Relaxed surfaces of Y2Mn2B7C (Pmc21)

Miller indices refer to the conventional cell with roughly a = 3.5 Å, b = 11.3 Å, c = 5.8 Å. A slab's termination, or an adsorbate's site, needn't be the most stable one. Unless it was free, the lattice is the bulk crystal's, which may come from another functional.

A (010) slab (14 B, 2 C, 4 Mn and 4 Y atoms), relaxed in r2SCAN:
24
Lattice="3.4597 0 0 0 5.8881 0 0 0 25.3078" pbc="T T F"
B 1.73 1.453 7.745
C 1.73 3.026 7.763
Y 0 5.096 7.939
Mn 0 2.16 8.802
B 1.73 3.585 9.243
B 1.73 0.789 9.419
B 1.73 5.07 10.115
B 1.73 2.265 10.353
Mn 0 3.715 10.777
Y 0 0.729 11.508
B 1.73 4.617 11.89
B 1.73 2.801 11.995
B 1.73 5.745 13.313
B 1.73 1.673 13.418
Y 0 3.673 13.8
Mn 0 0.772 14.531
B 1.73 5.21 14.955
B 1.73 2.127 15.193
B 1.73 3.733 15.889
B 1.73 0.642 16.065
Mn 0 5.105 16.506
Y 0 2.153 17.369
C 1.73 0.083 17.546
B 1.73 4.397 17.564

A (112) slab (70 B, 10 C, 20 Mn and 20 Y atoms, net moment 1.3 μB), relaxed in r2SCAN with the first 48 atoms held:
120
Lattice="9.0856 0 0 2.6349 11.5057 0 0 0 25.2284" pbc="T T F"
Y 8.617 1.214 10.636
Y 7.655 6.976 10.628
Mn 4.04 1.866 10.724
B 5.768 5.114 10.719
B 9.314 10.87 10.668
B 6.278 2.298 10.771
Mn 3.125 7.702 10.787
B 5.323 8.332 10.825
B 2.137 0.698 10.933
B 1.841 2.462 10.93
B 9.966 8.131 10.905
B 10.311 6.433 10.981
B 7.231 2.982 12.048
B 6.939 4.768 12.053
B 10.821 9.016 12.105
C 10.53 10.632 12.077
B 2.789 3.138 12.199
B 6.384 8.804 12.19
Mn 8.582 9.433 12.227
C 3.352 0.379 12.326
Mn 5.033 3.579 12.254
B 2.396 6.244 12.346
Y 9.563 4.311 12.385
Y 4.074 10.069 12.395
Y 5.982 0.777 12.835
Y 5.02 6.54 12.828
Mn 1.405 1.429 12.923
B 3.133 4.678 12.918
B 6.679 10.433 12.867
B 3.643 1.861 12.97
Mn 9.575 7.266 12.986
B 2.688 7.896 13.024
B 8.587 0.261 13.132
B 8.292 2.025 13.129
B 7.331 7.694 13.105
B 7.676 5.997 13.18
B 4.596 2.545 14.247
B 4.304 4.331 14.252
B 8.186 8.579 14.304
C 7.895 10.195 14.276
B 9.239 2.701 14.398
B 3.749 8.367 14.389
Mn 5.948 8.996 14.427
Mn 2.398 3.142 14.453
B 8.847 5.807 14.546
C 3.352 11.448 14.525
Y 6.928 3.874 14.584
Y 10.525 9.632 14.594
B 3.255 3.96 7.802
B 2.501 9.787 7.849
B 6.777 9.891 7.798
B 2.692 11.427 7.838
C 6.645 11.388 7.817
B 7.91 4.018 7.923
Mn 1.142 4.458 7.885
Y 5.688 5.228 7.907
B 3.023 5.567 7.856
Mn 4.642 10.395 7.926
Y 9.232 10.977 7.93
C 8.507 1.255 8.06
B 7.575 7.129 8.131
B 4.66 1.193 8.285
Y 10.288 7.449 8.339
Y 2.1 1.644 8.35
Mn 6.64 2.296 8.488
B 8.827 2.728 8.472
B 8.298 5.575 8.474
B 7.877 8.748 8.519
B 4.396 2.877 8.591
Mn 5.722 8.137 8.576
B 3.493 8.624 8.591
B 3.81 6.897 8.729
B 9.806 3.427 9.853
B 5.408 3.553 9.932
B 9.523 5.203 9.864
B 9.018 9.256 9.946
B 4.365 9.445 9.924
Mn 11.272 9.897 9.997
Mn 7.63 4.007 10.073
B 5.018 6.688 10.14
C 4.186 11.017 10.086
Y 6.71 10.559 10.248
C 6.07 0.798 10.254
Y 3.115 4.768 10.267
Y 3.31 0.326 14.926
Y 2.375 6.106 14.963
Mn 7.83 0.984 15.122
B 9.586 4.237 15.141
B 4.035 9.99 15.071
B 1.001 1.422 15.213
Mn 6.941 6.821 15.172
B 8.49 11.36 15.192
B 5.675 1.574 15.319
B 4.726 7.278 15.321
B 9.156 7.453 15.259
B 5.067 5.544 15.362
B 2.018 2.111 16.514
B 1.683 3.909 16.54
C 5.252 9.758 16.494
B 5.564 8.152 16.597
Mn 3.349 8.574 16.648
B 6.675 2.222 16.696
Mn 8.859 2.704 16.693
B 10.298 7.979 16.683
B 6.286 5.329 16.793
Y 4.284 3.378 16.864
Y 7.93 9.156 16.928
B 7.029 3.811 17.118
Mn 5.313 0.492 17.211
B 10.582 9.568 17.233
B 7.573 0.937 17.341
Y 8.871 5.698 17.32
Mn 4.375 6.316 17.325
B 6.567 6.967 17.314
C 9.946 10.945 17.343
B 6.025 10.95 17.288
Y 3.423 11.393 17.349
B 3.209 1.063 17.354
B 2.467 5.228 17.394
B 2.294 6.843 17.428

A (140) slab (70 B, 10 C, 20 Mn and 20 Y atoms), relaxed in r2SCAN:
120
Lattice="5.8881 0 0 0 17.8569 0 0 0 25.2122" pbc="T T F"
Mn 5.143 4.211 7.882
B 4.366 6.241 7.873
C 0.019 6.279 7.895
Y 5.163 8.771 7.87
B 3.596 10.737 7.911
B 2.871 15.13 7.874
B 4.502 15.093 7.851
Y 3.664 17.678 7.918
B 5.235 1.81 7.98
Mn 3.679 13.102 7.953
B 0.774 10.852 8.149
B 2.151 2.028 8.173
Y 2.2 4.728 8.374
Y 0.741 13.632 8.387
B 3.758 2.488 8.459
Mn 2.148 9.243 8.456
B 5.072 11.348 8.474
Mn 0.776 0.345 8.589
C 3.132 7.129 8.611
B 1.249 7.157 8.625
B 2.248 11.457 8.597
B 0.67 2.619 8.657
B 1.652 16.103 8.707
B 5.736 16.067 8.675
C 0.183 3.612 9.943
B 4.235 3.591 9.876
B 3.587 8.12 9.87
B 2.799 12.521 9.925
B 4.616 12.472 9.863
B 0.82 8.243 10.045
B 5.211 17.126 9.984
Mn 5.117 1.596 10.132
Mn 3.7 10.443 10.067
B 2.114 17.222 10.149
Y 5.18 6.091 10.253
Y 3.67 15.039 10.303
B 5.06 8.695 10.6
Y 2.228 1.992 10.684
Mn 2.168 6.524 10.66
Y 0.739 10.917 10.693
B 3.756 17.683 10.713
B 2.28 8.812 10.761
Mn 0.749 15.503 10.755
C 3.135 4.436 10.864
B 1.269 4.455 10.913
B 5.751 13.392 10.934
B 0.637 17.806 10.866
B 1.661 13.434 10.995
B 4.614 9.789 12.01
C 0.193 0.933 12.112
B 4.207 0.906 12.079
B 3.578 5.415 12.115
B 2.811 9.842 12.068
Mn 3.702 7.732 12.217
B 5.228 14.422 12.236
B 0.819 5.537 12.277
Mn 5.115 16.724 12.311
Y 5.162 3.392 12.407
Y 3.687 12.332 12.42
B 2.107 14.547 12.361
Y 0.743 8.206 12.793
Y 2.218 17.146 12.806
Mn 2.171 3.814 12.902
B 5.051 5.991 12.852
B 3.763 15.001 12.935
B 2.283 6.116 12.977
Mn 0.758 12.806 12.996
C 3.137 1.748 13.1
B 1.264 1.775 13.134
B 5.755 10.696 13.145
B 0.634 15.123 13.098
B 1.67 10.749 13.203
B 4.605 7.104 14.218
B 3.581 2.732 14.346
B 2.807 7.146 14.279
C 0.191 16.102 14.349
B 4.213 16.083 14.3
Y 5.172 0.689 14.528
B 0.812 2.855 14.5
Mn 3.694 5.035 14.458
Y 3.683 9.621 14.52
B 5.224 11.725 14.452
B 2.116 11.842 14.613
Mn 5.112 14.014 14.553
Y 0.726 5.499 14.91
Y 2.237 14.447 14.959
Mn 2.173 1.085 15.081
B 5.058 3.317 15.063
Mn 0.756 10.095 15.146
B 2.267 3.412 15.229
B 3.764 12.295 15.168
B 5.743 8.017 15.287
B 1.672 8.066 15.35
B 0.643 12.418 15.343
B 1.291 16.947 15.337
C 3.127 16.926 15.269
B 4.596 4.435 16.506
B 2.792 4.471 16.537
B 3.615 0.063 16.555
Mn 3.72 2.336 16.623
B 5.192 9.081 16.616
C 0.19 13.409 16.602
B 4.194 13.381 16.588
B 2.128 9.191 16.738
B 0.814 0.193 16.753
Y 3.685 6.906 16.826
Mn 5.092 11.295 16.756
Y 5.145 15.81 16.838
B 5.096 0.654 17.039
B 3.718 9.686 17.064
B 2.291 0.872 17.233
Y 0.72 2.86 17.295
B 5.815 5.408 17.338
Mn 0.735 7.436 17.259
B 0.653 9.801 17.301
Y 2.22 11.768 17.343
B 1.423 14.297 17.34
C 2.964 14.259 17.318
Mn 2.2 16.328 17.33
B 1.558 5.445 17.361
